Relaxed structures from a DFT study of a free-standing (100) film of 6 cation layers cut from monoclinic (P21/c) Hf0.5Zr0.5O2; Hf and Zr in alternate planes, with 4 H2O taken up on each face per 27 Å² cell

They can include metastable forms, forms that only their symmetry keeps from distorting, and reference structures, such as a clean host or a free molecule. Many lattices were held, and may come from another functional. Learned potentials proposed many of the starting structures, and made any amorphous part.

A film (16 H, 6 Hf, 32 O and 6 Zr atoms), relaxed in r2SCAN+rVV10:
60
Lattice="5.2088 0 0 0 5.2685 0 0 0 34.3" pbc="T T F"
H 1.286 1.529 7.022
H 1.237 4.167 7.025
O 1.285 0.628 7.399
O 1.251 3.262 7.392
H 2.144 0.571 7.879
H 0.404 3.195 7.896
H 3.733 1.361 9.003
H 4.042 3.952 9.02
H 0.664 0.907 9.079
H 1.886 3.537 9.055
O 3.309 0.494 9.163
O 4.483 3.101 9.197
O 1.853 3.678 10.031
O 0.723 1.05 10.053
Zr 2.44 0.273 10.978
Hf 0.182 2.899 10.996
O 3.873 1.585 11.863
O 3.958 4.197 11.855
O 1.366 1.651 12.364
O 1.261 4.265 12.363
Zr 5.015 0.326 13.241
Hf 2.814 2.963 13.238
O 3.406 4.761 14.245
O 4.389 2.135 14.27
O 0.803 0.268 15.027
O 1.782 2.895 14.999
Hf 0.219 2.07 16.032
Zr 2.403 4.705 16.029
O 3.874 0.744 16.896
O 3.964 3.357 16.89
O 1.36 0.854 17.423
O 1.27 3.467 17.419
Hf 2.824 2.141 18.281
Zr 5.008 4.774 18.286
O 4.388 1.317 19.314
O 3.409 3.943 19.287
O 1.787 2.078 20.044
O 0.803 4.719 20.07
Hf 0.212 1.249 21.075
Zr 2.414 3.886 21.073
O 3.974 2.563 21.95
O 3.868 5.218 21.952
O 1.358 0.016 22.457
O 1.273 2.628 22.45
Hf 2.789 1.315 23.318
Zr 5.049 3.941 23.336
O 4.458 0.535 24.285
O 3.336 3.162 24.265
O 1.873 1.109 25.111
O 0.723 3.717 25.142
H 3.264 3.341 25.23
H 1.449 0.251 25.297
H 4.508 0.712 25.253
H 1.132 2.844 25.311
H 3.005 1.107 26.402
H 4.767 3.732 26.418
O 3.845 1.021 26.913
O 3.913 3.655 26.905
H 3.967 1.918 27.278
H 3.787 4.554 27.265

A film (16 H, 6 Hf, 32 O and 6 Zr atoms), relaxed in r2SCAN+rVV10:
60
Lattice="5.2088 0 0 0 5.2685 0 0 0 34.3" pbc="T T F"
H 1.288 1.729 7.03
H 1.234 4.362 7.025
O 1.308 0.819 7.385
O 1.222 3.452 7.38
H 2.162 0.762 7.875
H 0.383 3.397 7.9
H 3.967 2.394 8.922
H 3.812 4.998 8.896
H 0.666 0.94 9.07
H 1.885 3.568 9.053
O 3.3 0.52 9.154
O 4.493 3.168 9.191
O 0.731 1.021 10.049
O 1.842 3.644 10.033
Zr 2.438 0.244 10.973
Hf 0.176 2.874 10.992
O 3.869 1.572 11.862
O 3.957 4.185 11.86
O 1.357 1.638 12.359
O 1.263 4.253 12.358
Zr 5.012 0.313 13.241
Hf 2.808 2.949 13.237
O 3.403 4.745 14.246
O 4.383 2.119 14.27
O 0.798 0.255 15.025
O 1.775 2.883 14.997
Hf 0.213 2.057 16.031
Zr 2.397 4.692 16.028
O 3.868 0.731 16.893
O 3.958 3.344 16.888
O 1.354 0.841 17.422
O 1.264 3.454 17.417
Hf 2.818 2.127 18.279
Zr 5.001 4.761 18.283
O 4.383 1.304 19.311
O 3.401 3.931 19.284
O 1.781 2.063 20.041
O 0.796 4.705 20.067
Hf 0.205 1.235 21.073
Zr 2.407 3.872 21.07
O 3.967 2.548 21.947
O 3.861 5.203 21.949
O 1.266 2.613 22.447
O 1.351 0.001 22.454
Hf 2.783 1.298 23.315
Zr 5.043 3.925 23.332
O 4.451 0.517 24.282
O 3.33 3.144 24.262
O 1.866 1.091 25.107
O 0.717 3.701 25.139
H 3.26 3.319 25.228
H 1.441 0.234 25.291
H 4.499 0.69 25.251
H 1.127 2.828 25.305
H 2.998 1.08 26.399
H 4.762 3.705 26.415
O 3.838 0.991 26.909
O 3.909 3.625 26.902
H 3.963 1.887 27.275
H 3.779 4.523 27.263

A film (16 H, 6 Hf, 32 O and 6 Zr atoms), relaxed in r2SCAN+rVV10:
60
Lattice="5.2088 0 0 0 5.2685 0 0 0 34.3" pbc="T T F"
H 1.29 1.726 7.02
H 1.23 4.358 7.015
O 1.31 0.815 7.374
O 1.219 3.448 7.37
H 2.164 0.757 7.865
H 0.381 3.393 7.89
H 3.967 2.388 8.915
H 3.811 4.99 8.889
H 1.884 3.566 9.044
O 3.301 0.514 9.147
H 0.667 0.938 9.062
O 4.491 3.163 9.184
O 0.733 1.02 10.04
O 1.84 3.643 10.025
Zr 2.439 0.242 10.966
Hf 0.176 2.872 10.985
O 3.869 1.57 11.855
O 3.957 4.183 11.853
O 1.357 1.636 12.352
O 1.264 4.251 12.351
Zr 5.012 0.311 13.234
Hf 2.809 2.947 13.23
O 3.404 4.742 14.24
O 4.383 2.116 14.263
O 0.8 0.254 15.019
O 1.775 2.881 14.99
Hf 0.214 2.056 16.025
Zr 2.397 4.691 16.021
O 3.869 0.729 16.888
O 3.958 3.342 16.883
O 1.354 0.839 17.416
O 1.264 3.452 17.411
Hf 2.818 2.125 18.274
Zr 5.002 4.759 18.278
O 4.382 1.3 19.307
O 3.403 3.927 19.28
O 1.78 2.062 20.036
O 0.798 4.703 20.062
Hf 0.206 1.232 21.068
Zr 2.407 3.869 21.065
O 3.967 2.545 21.942
O 3.862 5.199 21.944
O 1.267 2.61 22.444
O 1.351 5.266 22.451
Hf 2.784 1.295 23.311
Zr 5.042 3.922 23.329
O 4.454 0.514 24.278
O 3.327 3.141 24.257
O 1.877 1.092 25.109
O 0.705 3.7 25.142
H 3.273 3.281 25.231
H 1.433 0.242 25.284
H 4.484 0.651 25.254
H 1.132 2.833 25.299
H 3.003 0.986 26.416
H 4.756 3.611 26.431
O 3.85 0.916 26.918
O 3.897 3.55 26.911
H 3.838 0.01 27.282
H 3.897 2.648 27.285
